Relaxed point defects in Y3BiO6 (R-3)

Each is one defect in a periodic cell, named by the atoms that it adds and removes. Nearby atoms may have rearranged, and its site needn't be the most stable one. Unless it was free, the lattice is the bulk crystal's, which may come from another functional.

Si in place of one O atom (Bi6O35SiY18, charge -2), loosely relaxed in r2SCAN:
60
Lattice="4.8427 -8.3878 0 -4.8427 -8.3878 0 0 0 -11.4816" pbc="T T T"
O -1.167 -12.575 -10.796
O -0.977 -9.286 -10.714
O 2.208 -11.345 -10.612
O 3.123 -8.264 -10.373
Y 0.9 -7.822 -10.127
O -3.681 -7.047 -10.143
Y 1.482 -3.605 -10.052
Y -2.266 -5.215 -9.968
O 1.696 -5.8 -9.797
Y -0.857 -14.532 -9.734
O 0.643 -1.542 -9.672
Bi 0.043 -11.106 -9.528
O -1.043 -6.965 -9.177
Y -2.497 -8.656 -8.953
O -0.562 -3.993 -9.029
Y 3.427 -10.151 -8.923
O 0.837 -13.098 -8.609
O -1.99 -10.96 -8.405
O 1.244 -9.387 -8.395
Bi 0.236 -5.723 -7.654
Si 3.547 -6.964 -7.239
O 3.691 -10.169 -6.708
O -2.773 -8.642 -6.75
Y 0.877 -13.436 -6.364
O -1.654 -5.441 -6.392
Y -2.364 -10.894 -6.188
Y 1.541 -9.154 -6.17
O 1.06 -4.33 -6.126
O 0.511 -7.132 -5.798
O 1.672 -11.479 -5.581
Bi 4.792 -8.353 -5.509
O -1.039 -12.566 -5.274
O -0.644 -9.612 -5.316
Y -0.92 -3.48 -5.322
Y -1.539 -7.477 -5.203
Y 2.243 -5.898 -5.01
O -3.54 -6.419 -4.571
O 0.952 -2.272 -4.628
O 2.596 -8.229 -4.342
Bi 0.119 -11.196 -3.884
O -0.984 -3.776 -3.071
O -1.186 -7.154 -2.986
O 2.103 -5.782 -2.831
Y 0.899 -2.254 -2.528
O -1.671 -10.953 -2.395
Y -3.365 -6.417 -2.373
O 0.637 -12.754 -2.158
Y 2.437 -8.062 -2.196
O 1.034 -9.844 -2.059
O -3.147 -8.621 -1.876
Bi -0.049 -5.551 -1.817
O 3.802 -9.765 -1.66
Y -1.466 -12.967 -1.434
Y -0.953 -8.977 -1.448
O -0.602 -15.172 -1.277
Y 2.376 -11.485 -1.342
O 0.697 -7.491 -0.799
O 1.193 -3.693 -0.76
O -2.053 -5.359 -0.712
Bi -4.681 -8.596 -0.079

Si in place of one O atom (Bi6O35SiY18), loosely relaxed in r2SCAN:
60
Lattice="4.8427 -8.3878 0 -4.8427 -8.3878 0 0 0 -11.4816" pbc="T T T"
O -1.221 -12.73 -10.718
O 2.06 -11.366 -10.681
O -0.895 -9.368 -10.711
O 3.057 -8.188 -10.196
O -3.793 -6.98 -10.242
Y 0.822 -7.812 -10.116
Y -2.404 -5.237 -10.052
Y 1.441 -3.641 -10.067
O 0.589 -1.6 -9.839
Bi -0.089 -11.11 -9.518
O 1.68 -5.817 -9.477
Y -0.931 -14.593 -9.387
O -1.129 -6.919 -9.237
Y 3.312 -10.221 -9.144
O -0.693 -3.97 -9.083
Y -2.635 -8.616 -8.914
O 0.748 -13.28 -8.479
O 1.185 -9.385 -8.455
O -2.111 -10.945 -8.438
Bi 0.068 -5.629 -7.699
Si 4.301 -8.019 -7.142
O 3.635 -9.652 -6.937
O -2.361 -8.608 -6.774
Y 1.037 -13.335 -6.313
Y -2.296 -10.809 -6.219
Y 1.446 -9.17 -6.241
O -1.6 -5.321 -6.232
O 1.074 -4.215 -6.115
O 0.606 -7.116 -5.941
O 1.795 -11.359 -5.689
O -1.001 -12.657 -5.567
Y -0.866 -3.335 -5.33
Y -1.416 -7.435 -5.184
Y 2.303 -5.88 -5.177
O -0.56 -9.637 -5.142
O 0.874 -1.953 -4.702
Bi 0.054 -16.576 -4.626
O 2.597 -8.234 -4.476
O -3.448 -6.305 -4.518
Bi 0.12 -11.285 -3.84
O -0.879 -3.746 -3.157
O -1.203 -7.241 -2.954
O 2.122 -5.775 -3.011
O -1.656 -11.012 -2.476
Y 0.92 -2.267 -2.479
O 1.023 -9.897 -2.267
Y 2.424 -8.073 -2.302
Y -3.34 -6.442 -2.271
O 0.649 -12.782 -2.037
Bi -0.005 -5.588 -1.917
O 3.773 -9.791 -1.694
O -3.101 -8.693 -1.651
Y -0.914 -9.025 -1.46
O -0.667 -15.189 -1.43
Y -1.464 -13.058 -1.403
Y 2.395 -11.51 -1.385
O 0.766 -7.521 -0.827
O -1.965 -5.34 -0.759
O 1.214 -3.783 -0.798
Bi 0.058 -0.127 -0.077

Si in place of one O atom (Bi6O35SiY18, charge +2), loosely relaxed in r2SCAN:
60
Lattice="4.8427 -8.3878 0 -4.8427 -8.3878 0 0 0 -11.4816" pbc="T T T"
Bi 0.019 -16.655 -11.407
O -1.322 -13.026 -11.084
O -0.849 -9.352 -10.759
O 2.233 -11.262 -10.679
Y 0.936 -7.816 -10.141
Y 1.45 -3.682 -10.076
Y -2.355 -5.32 -10.002
O 3.164 -8.167 -9.863
O -3.758 -7.207 -9.681
O 0.724 -1.642 -9.723
Bi 0.113 -11.175 -9.595
O 1.756 -5.824 -9.29
O -0.98 -7.001 -9.242
O -0.599 -4.054 -9.2
Y 3.477 -10.3 -9.067
Y -0.901 -14.613 -8.985
Y -2.371 -8.81 -9.014
O 1.134 -9.578 -8.487
O 0.891 -13.078 -8.422
O -1.928 -11.135 -8.431
Bi 0.057 -5.649 -7.68
O -0.883 -14.905 -6.869
O 3.614 -10.111 -6.858
O -2.647 -8.712 -6.801
Y 0.927 -13.466 -6.27
Y 1.486 -9.35 -6.276
Y -2.374 -10.955 -6.229
O 0.642 -7.281 -6.074
O -1.686 -5.432 -6.134
O 1.063 -4.305 -6.017
Bi 0.003 -0.089 -5.795
O 1.671 -11.467 -5.461
O -1.041 -12.579 -5.4
Y -1.449 -7.54 -5.274
Y 2.406 -6.004 -5.293
Y -0.931 -3.431 -5.282
O -0.581 -9.731 -5.203
O 2.8 -8.303 -4.664
O 0.767 -1.914 -4.672
O -3.643 -6.706 -4.598
Bi 0.056 -11.292 -3.905
O -1.185 -7.216 -3.065
O 2.306 -5.947 -3.084
O -1.027 -3.656 -3.055
O -1.852 -10.8 -2.542
Y 2.266 -8.159 -2.516
Y -3.254 -6.49 -2.491
Y 0.715 -2.019 -2.486
O 0.932 -9.886 -2.257
Bi -0.082 -5.557 -1.963
O 0.411 -12.905 -1.674
Y -1.917 -12.786 -1.738
O 3.649 -9.566 -1.664
O -3.204 -8.479 -1.693
Y -0.982 -8.967 -1.448
Y 2.385 -11.413 -1.344
O 0.772 -7.451 -0.853
O 1.05 -3.664 -0.853
O -1.922 -5.393 -0.841
Si 0.188 -13.628 -0.135

Si in place of one O atom (Bi6O35SiY18, charge +4), loosely relaxed in r2SCAN:
60
Lattice="4.8427 -8.3878 0 -4.8427 -8.3878 0 0 0 -11.4816" pbc="T T T"
O -1.068 -12.491 -10.728
O 2.147 -11.265 -10.574
O -0.842 -9.377 -10.64
O -3.515 -7.023 -10.44
Y 0.633 -7.755 -10.238
Y -2.154 -5.172 -10.097
Y 1.526 -3.638 -10.071
O 0.706 -1.641 -10.032
Y -0.411 -14.383 -9.738
Bi 0.011 -11.093 -9.455
O 2.2 -6.335 -9.31
O -1.044 -6.921 -9.193
Y -2.578 -8.651 -9.093
O -0.451 -4.031 -9.069
Y 3.584 -10.313 -8.945
O 4.133 -7.949 -8.613
O 0.933 -13.238 -8.534
O -2.061 -10.954 -8.477
O 1.664 -8.785 -8.425
Si 2.658 -7.433 -8.042
Bi 0.07 -5.685 -7.433
O -2.83 -8.632 -6.878
O 3.589 -10.133 -6.764
Y 0.998 -13.37 -6.261
Y -2.386 -10.916 -6.295
O -1.646 -5.391 -6.196
Y 1.439 -9.231 -6
O 0.987 -4.242 -5.964
O -1.065 -12.755 -5.766
Bi -0.01 -0.048 -5.799
O 0.462 -7.17 -5.712
O 1.645 -11.46 -5.375
O -0.705 -9.691 -5.354
Y -0.957 -3.361 -5.21
Y -1.616 -7.589 -5.135
Y 2.326 -5.946 -5.146
O 0.765 -1.733 -4.652
O 2.789 -8.223 -4.554
O -3.722 -6.62 -4.599
Bi -0.087 -11.308 -3.836
O 2.151 -5.779 -3.014
O -0.915 -3.647 -3.024
O -1.462 -7.385 -2.93
O 0.927 -9.869 -2.421
Y 2.376 -8.044 -2.417
Y 0.809 -2.239 -2.441
O -1.828 -10.932 -2.327
Y -3.472 -6.471 -2.308
O 0.601 -12.768 -2.145
Bi -0.085 -5.577 -2.022
O 3.709 -9.706 -1.634
Y -1.548 -13.024 -1.451
Y -1.028 -9.026 -1.464
Y 2.31 -11.48 -1.392
O -3.382 -8.688 -1.374
O -0.739 -15.148 -1.31
O 0.724 -7.521 -0.875
O -1.956 -5.267 -0.808
O 1.145 -4.023 -0.756
Bi 4.674 -8.513 -0.05

Si in place of one O atom (Bi6O35SiY18, charge -1, atomic moments summing to 0.5 μB), loosely relaxed in r2SCAN:
60
Lattice="4.8427 -8.3878 0 -4.8427 -8.3878 0 0 0 -11.4816" pbc="T T T"
O -1.185 -12.725 -10.718
O 2.083 -11.377 -10.695
O -0.889 -9.398 -10.71
O 3.089 -8.239 -10.196
O -3.787 -7.031 -10.198
Y 0.859 -7.827 -10.111
Y 1.448 -3.654 -10.052
Y -2.402 -5.251 -10.049
O 0.594 -1.605 -9.759
Bi -0.07 -11.152 -9.513
O 1.733 -5.841 -9.506
Y -0.915 -14.619 -9.434
O -1.122 -6.947 -9.376
Y 3.316 -10.262 -9.143
O -0.681 -4.004 -9.127
Y -2.529 -8.671 -9.018
O 0.725 -13.297 -8.465
O -2.062 -10.972 -8.476
O 1.215 -9.395 -8.445
Bi 0.056 -5.671 -7.695
Si 4.344 -8.122 -7.093
O 3.755 -9.73 -6.938
O -2.412 -8.581 -6.882
Y 1.025 -13.303 -6.274
O -1.606 -5.281 -6.326
O 1.065 -4.25 -6.277
Y -2.339 -10.788 -6.23
Y 1.42 -9.176 -6.213
O 0.565 -7.1 -5.934
O 1.802 -11.339 -5.677
O -1.044 -12.581 -5.588
Y -0.817 -3.308 -5.332
O -0.601 -9.615 -5.165
Y -1.482 -7.441 -5.195
Y 2.269 -5.861 -5.115
Bi -0.169 -16.067 -4.573
O 0.997 -2.222 -4.643
O -3.219 -6.18 -4.489
O 2.41 -8.323 -4.444
Bi 0.079 -11.264 -3.843
O -0.902 -3.775 -3.131
O 2.051 -5.748 -2.971
O -1.139 -7.24 -2.938
Y 0.925 -2.218 -2.528
O -1.642 -10.99 -2.439
Y 2.405 -8.071 -2.302
Y -3.331 -6.421 -2.27
O 1.012 -9.908 -2.229
O 0.618 -12.776 -2.055
Bi -0.022 -5.573 -1.879
O 3.752 -9.778 -1.714
O -3.094 -8.641 -1.673
Y -0.912 -9.011 -1.453
Y -1.477 -13.048 -1.391
Y 2.386 -11.52 -1.398
O -0.7 -15.182 -1.27
O 0.776 -7.539 -0.805
O 1.234 -3.737 -0.775
O -2.02 -5.354 -0.745
Bi 0.06 -0.168 -0.085

Si in place of one O atom (Bi6O35SiY18, charge +1, atomic moments summing to 0.7 μB), loosely relaxed in r2SCAN:
60
Lattice="4.8427 -8.3878 0 -4.8427 -8.3878 0 0 0 -11.4816" pbc="T T T"
O -1.152 -12.777 -10.689
O 2.022 -11.38 -10.707
O -0.852 -9.368 -10.686
O 3.117 -8.187 -10.186
O -3.732 -7.046 -10.157
Y 0.905 -7.813 -10.065
Y -2.379 -5.252 -10.068
Y 1.488 -3.677 -10.047
O 0.658 -1.605 -9.884
Bi -0.01 -11.185 -9.501
Y -0.844 -14.642 -9.341
O 1.796 -5.859 -9.273
O -0.659 -3.976 -9.275
Y 3.375 -10.246 -9.193
Y -2.478 -8.714 -9.169
O -1.069 -6.95 -9.211
O 1.307 -9.428 -8.458
O 0.794 -13.264 -8.438
O -2.067 -10.936 -8.443
Bi 0.036 -5.555 -7.688
Si 4.821 -8.381 -7.053
O 3.953 -9.855 -6.975
O -3.179 -8.65 -6.987
Y 1.38 -9.219 -6.264
Y 1.035 -13.299 -6.242
Y -2.421 -10.879 -6.246
O -1.612 -5.285 -6.186
O 0.61 -7.112 -6.126
O 1.036 -4.246 -6.064
O -1.047 -12.676 -5.554
O 1.779 -11.327 -5.565
O -0.739 -9.528 -5.521
Y -1.435 -7.4 -5.19
Y -0.84 -3.291 -5.24
Y 2.221 -5.865 -5.069
O -3.345 -6.396 -4.575
O 0.954 -2.032 -4.597
Bi -0.201 -16.337 -4.483
O 2.342 -8.238 -4.501
Bi -0.006 -11.162 -3.835
O -0.87 -3.738 -3.066
O -1.108 -7.222 -3.031
O 2.048 -5.74 -2.94
Y 0.927 -2.221 -2.455
O -1.663 -10.946 -2.354
O 0.62 -12.718 -2.311
O 0.989 -9.861 -2.26
Y 2.382 -8.042 -2.284
Y -3.344 -6.418 -2.334
Bi -0.018 -5.537 -1.845
O 3.73 -9.756 -1.669
O -3.082 -8.602 -1.677
Y -1.458 -13.026 -1.383
Y 2.355 -11.488 -1.425
Y -0.91 -8.959 -1.417
O -0.654 -15.113 -1.341
O 0.786 -7.5 -0.762
O -2.096 -5.338 -0.785
O 1.257 -3.813 -0.763
Bi 0.05 -0.093 -0.119

Si in place of one O atom (Bi6O35SiY18, charge +3, atomic moments summing to 0.7 μB), loosely relaxed in r2SCAN:
60
Lattice="4.8427 -8.3878 0 -4.8427 -8.3878 0 0 0 -11.4816" pbc="T T T"
Si 2.258 -6.813 -11.336
O 2.021 -11.412 -10.677
O -1.112 -9.256 -10.673
O -1.198 -12.773 -10.63
O 2.96 -7.992 -10.267
Y 1.366 -3.599 -10.135
O 1.551 -5.973 -10.042
Y -2.337 -5.265 -10.03
O -3.859 -7.001 -9.898
O 0.486 -1.526 -9.933
Y 0.482 -8.048 -9.747
Bi -0.074 -11.247 -9.535
O -0.671 -3.998 -9.151
Y -0.824 -14.503 -9.059
Y 3.338 -10.295 -9.095
Y -2.684 -8.743 -9.009
O -1.204 -6.956 -8.936
O 0.829 -13.045 -8.483
O -2.191 -11.057 -8.449
O 1.292 -9.494 -8.357
Bi 0.157 -5.55 -7.606
O -0.832 -14.916 -6.938
O 3.73 -10.038 -6.873
O -2.761 -8.662 -6.809
Y 0.991 -13.414 -6.283
O -1.528 -5.352 -6.325
Y -2.349 -10.901 -6.229
Y 1.536 -9.321 -6.19
O 0.697 -7.191 -6.129
O 1.092 -4.294 -5.971
Bi -4.778 -8.425 -5.734
O -0.974 -12.563 -5.492
O 1.773 -11.474 -5.394
O -0.585 -9.655 -5.322
Y -1.371 -7.526 -5.302
Y -0.849 -3.368 -5.26
Y 2.485 -5.946 -5.228
O -3.43 -6.592 -4.676
O 2.794 -8.235 -4.645
O 0.864 -1.918 -4.645
Bi 0.041 -11.268 -3.86
O -0.999 -7.235 -3.068
O 2.408 -5.851 -3.015
O -0.826 -3.784 -3.021
Y 2.411 -8.154 -2.542
Y -3.073 -6.395 -2.53
Y 0.953 -2.15 -2.467
O -1.665 -10.896 -2.282
O 1.047 -9.846 -2.278
O 0.706 -12.863 -2.093
Bi 0.096 -5.463 -1.929
O -3.092 -8.503 -1.792
O 3.81 -9.65 -1.681
Y -1.417 -12.978 -1.401
Y 2.4 -11.479 -1.362
Y -0.901 -8.977 -1.438
O -1.829 -5.376 -0.763
O 1.209 -3.743 -0.844
O 0.965 -7.683 -0.522
Bi -4.735 -8.239 -0.225

Cu in place of one Bi atom (Bi5CuO36Y18), loosely relaxed in r2SCAN:
60
Lattice="4.8427 -8.3878 0 -4.8427 -8.3878 0 0 0 -11.4816" pbc="T T T"
O -1.151 -12.731 -10.674
O 1.969 -11.386 -10.682
O -0.799 -9.306 -10.663
O 3.344 -8.143 -10.271
O 0.611 -1.402 -10.29
Y 0.953 -7.764 -10.142
Y -2.338 -5.258 -10.072
Y 1.462 -3.668 -10.125
O -3.726 -6.958 -9.931
Bi 0.013 -11.146 -9.487
O -0.989 -6.917 -9.267
O 1.762 -5.828 -9.321
O -0.594 -3.923 -9.271
Y -0.809 -14.567 -9.188
Y 3.428 -10.193 -9.223
Y -2.511 -8.63 -9.196
O -2.277 -10.912 -8.508
O 1.386 -9.322 -8.519
O 0.893 -13.059 -8.441
Bi 0.055 -5.585 -7.653
O -0.864 -14.909 -6.931
O 3.677 -10.083 -6.946
O -2.772 -8.545 -6.907
Y 0.909 -13.423 -6.255
Y -2.421 -10.844 -6.279
Y 1.507 -9.275 -6.267
O 0.645 -7.163 -6.062
O -1.681 -5.371 -6.115
O 1.053 -4.252 -6.028
Bi 0.002 -0.002 -5.752
O -1.051 -12.527 -5.476
O 1.683 -11.408 -5.397
O -0.644 -9.616 -5.444
Y -0.908 -3.354 -5.254
Y -1.507 -7.506 -5.24
Y 2.422 -5.934 -5.226
O 2.774 -8.235 -4.6
O -3.675 -6.693 -4.563
O 0.866 -1.871 -4.575
Bi -0.051 -11.193 -3.852
O -0.897 -3.713 -3.068
O -1.384 -7.457 -2.989
O 2.276 -5.866 -3
Y 2.514 -8.146 -2.312
Y -3.427 -6.585 -2.285
Y 0.809 -2.213 -2.319
O 0.596 -12.855 -2.232
O -1.76 -10.95 -2.188
O 0.994 -9.861 -2.234
Bi -0.013 -5.633 -2.021
O 3.729 -9.817 -1.569
Y -1.461 -13.11 -1.383
Y 2.342 -11.522 -1.434
Y -0.951 -9.014 -1.366
O -0.612 -15.374 -1.219
O -3.342 -8.637 -1.243
O 0.799 -7.466 -0.846
O -1.966 -5.394 -0.823
O 1.15 -4.05 -0.833
Cu -0.001 -0.004 -0.018

Cu in place of one Bi atom (Bi5CuO36Y18, charge -4), loosely relaxed in r2SCAN:
60
Lattice="4.8427 -8.3878 0 -4.8427 -8.3878 0 0 0 -11.4816" pbc="T T T"
Cu -0.027 -0.067 -11.428
O -1.209 -12.813 -10.724
O 2.013 -11.418 -10.726
O -0.806 -9.321 -10.716
Y 0.953 -7.815 -10.131
Y -2.401 -5.304 -10.128
Y 1.456 -3.657 -10.127
O 3.135 -8.155 -9.958
O -3.779 -7.015 -9.925
O 0.659 -1.595 -9.943
Bi 0.003 -11.182 -9.549
O -1.031 -6.933 -9.357
O -0.641 -4.02 -9.363
O 1.689 -5.821 -9.34
Y -0.886 -14.63 -9.187
Y 3.431 -10.238 -9.19
Y -2.534 -8.68 -9.186
O 0.919 -13.062 -8.476
O -2.094 -11.023 -8.476
O 1.19 -9.449 -8.482
Bi -0.002 -5.589 -7.774
O -0.988 -14.692 -6.971
O 3.536 -10.3 -6.977
O -2.535 -8.57 -6.967
Y 0.847 -13.448 -6.295
Y -2.38 -10.785 -6.292
Y 1.543 -9.325 -6.296
O 0.641 -7.172 -6.197
O -1.687 -5.349 -6.181
O 1.057 -4.252 -6.181
O -1.062 -12.486 -5.402
O 1.668 -11.459 -5.402
O -0.589 -9.606 -5.409
Y -1.452 -7.482 -5.343
Y 2.365 -5.904 -5.35
Y -0.906 -3.388 -5.342
Bi 4.84 -8.386 -4.818
O 2.531 -8.223 -4.574
O -3.538 -6.484 -4.579
O 1 -2.074 -4.58
Bi 0.004 -11.18 -3.831
O -1.221 -7.362 -3.099
O 2.133 -5.772 -3.104
O -0.917 -3.658 -3.1
Y 2.632 -8.105 -2.285
Y -3.499 -6.628 -2.282
Y 0.855 -2.054 -2.287
O 0.615 -12.798 -2.225
O -1.708 -10.909 -2.226
O 1.083 -9.842 -2.206
Bi -0.003 -5.594 -2.054
O -0.691 -15.138 -1.372
Y -1.486 -13.089 -1.435
Y 2.387 -11.519 -1.436
O 3.767 -9.804 -1.381
Y -0.909 -8.947 -1.424
O -3.087 -8.615 -1.357
O 0.856 -7.419 -0.839
O -2.018 -5.416 -0.839
O 1.159 -3.936 -0.838

Cu in place of one Bi atom (Bi5CuO36Y18, charge -3, atomic moments summing to 0.7 μB), loosely relaxed in r2SCAN:
60
Lattice="4.8427 -8.3878 0 -4.8427 -8.3878 0 0 0 -11.4816" pbc="T T T"
Cu -3.992 -7.992 -11.434
O -1.204 -12.859 -10.668
O 2.034 -11.376 -10.684
O -0.842 -9.338 -10.672
Y 0.929 -7.812 -10.119
Y -2.396 -5.294 -10.121
Y 1.451 -3.658 -10.123
O 3.084 -8.126 -9.877
O 0.684 -1.597 -9.886
O -3.821 -7.034 -9.822
Bi 0.017 -11.19 -9.5
O -1.058 -6.94 -9.282
O 1.663 -5.804 -9.265
O -0.657 -4.011 -9.303
Y -0.934 -14.632 -9.152
Y 3.451 -10.182 -9.22
Y -2.5 -8.734 -9.116
O 0.887 -13.094 -8.428
O -2.067 -10.987 -8.401
O 1.173 -9.481 -8.422
Bi -0.02 -5.576 -7.728
O -0.906 -14.903 -6.878
O 3.659 -10.063 -6.918
O -2.787 -8.564 -6.867
Y 1.488 -9.289 -6.253
Y 0.877 -13.409 -6.245
Y -2.388 -10.841 -6.221
O 0.664 -7.184 -6.148
O -1.73 -5.358 -6.12
O 1.04 -4.213 -6.132
Bi 4.819 -8.385 -5.716
O -1.078 -12.533 -5.426
O 1.702 -11.42 -5.442
O -0.642 -9.566 -5.439
Y -1.456 -7.453 -5.231
Y 2.333 -5.911 -5.212
Y -0.905 -3.388 -5.241
O 2.768 -8.192 -4.556
O -3.653 -6.672 -4.6
O 0.851 -1.891 -4.577
Bi -0.01 -11.154 -3.789
O -0.967 -3.614 -3.055
O -1.319 -7.438 -3.029
O 2.275 -5.771 -3.014
O 0.615 -12.749 -2.292
O -1.684 -10.915 -2.263
Y -3.442 -6.512 -2.32
Bi 0.017 -5.615 -2.33
Y 0.837 -2.151 -2.274
O 1.036 -9.846 -2.239
Y 2.623 -8.09 -2.206
O 3.765 -9.785 -1.507
O -3.182 -8.649 -1.522
O -0.595 -15.16 -1.431
Y -1.454 -13.084 -1.388
Y 2.381 -11.489 -1.405
Y -0.927 -8.956 -1.388
O 0.887 -7.535 -0.823
O -2.146 -5.368 -0.828
O 1.241 -3.857 -0.825

Cu in place of one Bi atom (Bi5CuO36Y18, charge -2), relaxed in r2SCAN:
60
Lattice="4.8427 -8.3878 0 -4.8427 -8.3878 0 0 0 -11.4816" pbc="T T T"
Bi -4.821 -8.395 -11.46
O -1.197 -12.838 -10.72
O 2.071 -11.392 -10.696
O -0.864 -9.302 -10.738
Y 0.908 -7.822 -10.106
Y -2.365 -5.271 -10.064
Y 1.462 -3.701 -10.085
O 3.143 -8.173 -9.941
O -3.779 -7.031 -9.893
O 0.65 -1.596 -9.894
Bi 0.001 -11.192 -9.556
O 1.7 -5.842 -9.352
O -1.033 -6.938 -9.283
O -0.636 -4.021 -9.238
Y -0.92 -14.561 -9.072
Y -2.451 -8.702 -9.06
Y 3.388 -10.289 -9.039
O 0.873 -13.066 -8.479
O -2.076 -11.028 -8.458
O 1.192 -9.448 -8.443
Bi 0.036 -5.627 -7.649
O -0.986 -14.721 -6.951
O 3.559 -10.201 -6.903
O -2.588 -8.6 -6.94
Y 0.838 -13.524 -6.248
Y -2.423 -10.772 -6.249
Y 1.533 -9.289 -6.246
O -1.7 -5.377 -6.208
O 0.632 -7.189 -6.053
O 1.043 -4.228 -6.092
O -1.073 -12.497 -5.37
O 1.659 -11.469 -5.436
O -0.621 -9.615 -5.343
Y -1.582 -7.511 -5.293
Y 2.425 -5.938 -5.291
Y -0.933 -3.368 -5.325
Cu 4.43 -8.939 -4.731
O 2.761 -8.161 -4.605
O -3.582 -6.563 -4.571
O 0.911 -1.848 -4.616
Bi 0.016 -11.208 -3.88
O 2.092 -5.798 -3.05
O -0.896 -3.689 -3.076
O -1.204 -7.297 -3.045
Y 2.478 -8.067 -2.399
Y -3.398 -6.504 -2.438
Y 0.888 -2.211 -2.435
O -1.716 -10.953 -2.276
O 0.635 -12.788 -2.17
O 1.072 -9.828 -2.215
Bi -0.012 -5.598 -1.972
O -3.142 -8.639 -1.592
O -0.668 -15.195 -1.538
O 3.791 -9.757 -1.515
Y -0.909 -8.974 -1.453
Y -1.479 -13.075 -1.43
Y 2.371 -11.515 -1.411
O 0.857 -7.461 -0.815
O -2.035 -5.401 -0.786
O 1.187 -3.888 -0.799

Cu in place of one Bi atom (Bi5CuO36Y18, charge +2), loosely relaxed in r2SCAN:
60
Lattice="4.8427 -8.3878 0 -4.8427 -8.3878 0 0 0 -11.4816" pbc="T T T"
Bi -0.002 -0.016 -11.454
O -1.288 -12.964 -10.683
O 2.181 -11.41 -10.699
O -0.898 -9.187 -10.696
Y 0.917 -7.856 -10.074
Y -2.428 -5.255 -10.075
Y 1.493 -3.674 -10.063
O 3.133 -8.129 -9.879
O -3.778 -7.036 -9.875
O 0.627 -1.617 -9.867
Bi -0.014 -11.181 -9.604
O -0.997 -6.869 -9.077
O 1.594 -5.824 -9.051
O -0.62 -4.107 -9.072
Y -0.906 -14.558 -9.013
Y 3.361 -10.287 -9.025
Y -2.473 -8.721 -9.025
O 0.851 -13.009 -8.464
O -2.012 -11.01 -8.479
O 1.15 -9.524 -8.466
Bi -0.023 -5.599 -7.681
O 3.431 -10.294 -6.876
O -2.487 -8.652 -6.874
O -0.94 -14.617 -6.846
Y 0.852 -13.445 -6.269
Y 1.573 -9.303 -6.263
O 0.603 -7.112 -6.3
O -1.634 -5.363 -6.298
O 1.002 -4.302 -6.348
Y -2.419 -10.757 -6.238
Y -1.531 -7.512 -5.28
Y 2.375 -5.903 -5.28
Y -0.852 -3.285 -5.267
O -1.035 -12.43 -5.184
O 1.609 -11.445 -5.169
O -0.559 -9.643 -5.17
Cu -0.272 -16.09 -4.827
O 2.746 -8.144 -4.689
O -3.562 -6.681 -4.675
O 0.93 -2.119 -4.637
Bi -0.004 -11.174 -3.819
O -1.191 -7.223 -3.039
O 2.008 -5.79 -3.043
O -0.852 -3.763 -3.022
O 0.604 -12.693 -2.454
O 1.007 -9.895 -2.453
Y 2.504 -8.045 -2.457
Y 0.893 -2.198 -2.477
O -1.599 -10.949 -2.432
Y -3.383 -6.523 -2.443
Bi -0.006 -5.582 -1.905
O 3.763 -9.735 -1.618
O -3.127 -8.635 -1.59
O -0.641 -15.157 -1.55
Y -1.508 -13.096 -1.422
Y 2.414 -11.515 -1.439
Y -0.906 -8.913 -1.436
O 0.919 -7.595 -0.819
O -2.197 -5.379 -0.818
O 1.278 -3.811 -0.813

Cu in place of one Bi atom (Bi5CuO36Y18, charge +4), loosely relaxed in r2SCAN:
60
Lattice="4.8427 -8.3878 0 -4.8427 -8.3878 0 0 0 -11.4816" pbc="T T T"
Bi 4.837 -8.389 -11.468
O -1.272 -12.886 -10.667
O 2.094 -11.435 -10.678
O -0.83 -9.237 -10.677
O 3.22 -8.142 -10.1
Y 0.906 -7.839 -10.086
O -3.827 -7.115 -10.087
Y -2.419 -5.244 -10.096
Y 1.491 -3.692 -10.09
O 0.588 -1.529 -10.106
Bi -0.015 -11.179 -9.554
O -1.024 -6.859 -9.098
O 1.599 -5.842 -9.071
O -0.603 -4.094 -9.093
Y -0.922 -14.532 -9.024
Y 3.338 -10.313 -9.043
Y -2.435 -8.734 -9.038
O 0.857 -13.144 -8.5
O -2.136 -10.963 -8.524
O 1.253 -9.45 -8.506
Bi -0.02 -5.602 -7.673
O -0.935 -14.645 -6.864
O 3.451 -10.285 -6.907
O -2.502 -8.634 -6.904
Y 0.865 -13.468 -6.257
Y 1.591 -9.284 -6.26
O 0.608 -7.11 -6.295
O -1.629 -5.36 -6.298
O 1.006 -4.302 -6.34
Y -2.449 -10.741 -6.241
Y -1.542 -7.53 -5.288
Y 2.4 -5.911 -5.284
Y -0.865 -3.26 -5.274
O -1.039 -12.427 -5.192
O 1.611 -11.445 -5.177
O -0.559 -9.646 -5.176
Cu -0.26 -16.122 -4.794
O 2.757 -8.168 -4.652
O -3.566 -6.683 -4.649
O 0.931 -2.103 -4.611
Bi 0.004 -11.174 -3.831
O -1.291 -7.302 -3
O 2.109 -5.833 -3.006
O -0.861 -3.628 -2.978
Y 0.905 -2.227 -2.464
O 0.586 -12.706 -2.434
O -1.599 -10.928 -2.41
O 1.035 -9.899 -2.428
Y 2.464 -8.032 -2.445
Y -3.361 -6.492 -2.434
Bi -0.006 -5.578 -1.949
Y -1.507 -13.088 -1.407
Y 2.397 -11.531 -1.416
O 3.813 -9.654 -1.377
Y -0.896 -8.922 -1.418
O -3.224 -8.62 -1.359
O -0.602 -15.245 -1.35
O 0.85 -7.542 -0.837
O -2.124 -5.352 -0.834
O 1.268 -3.891 -0.838
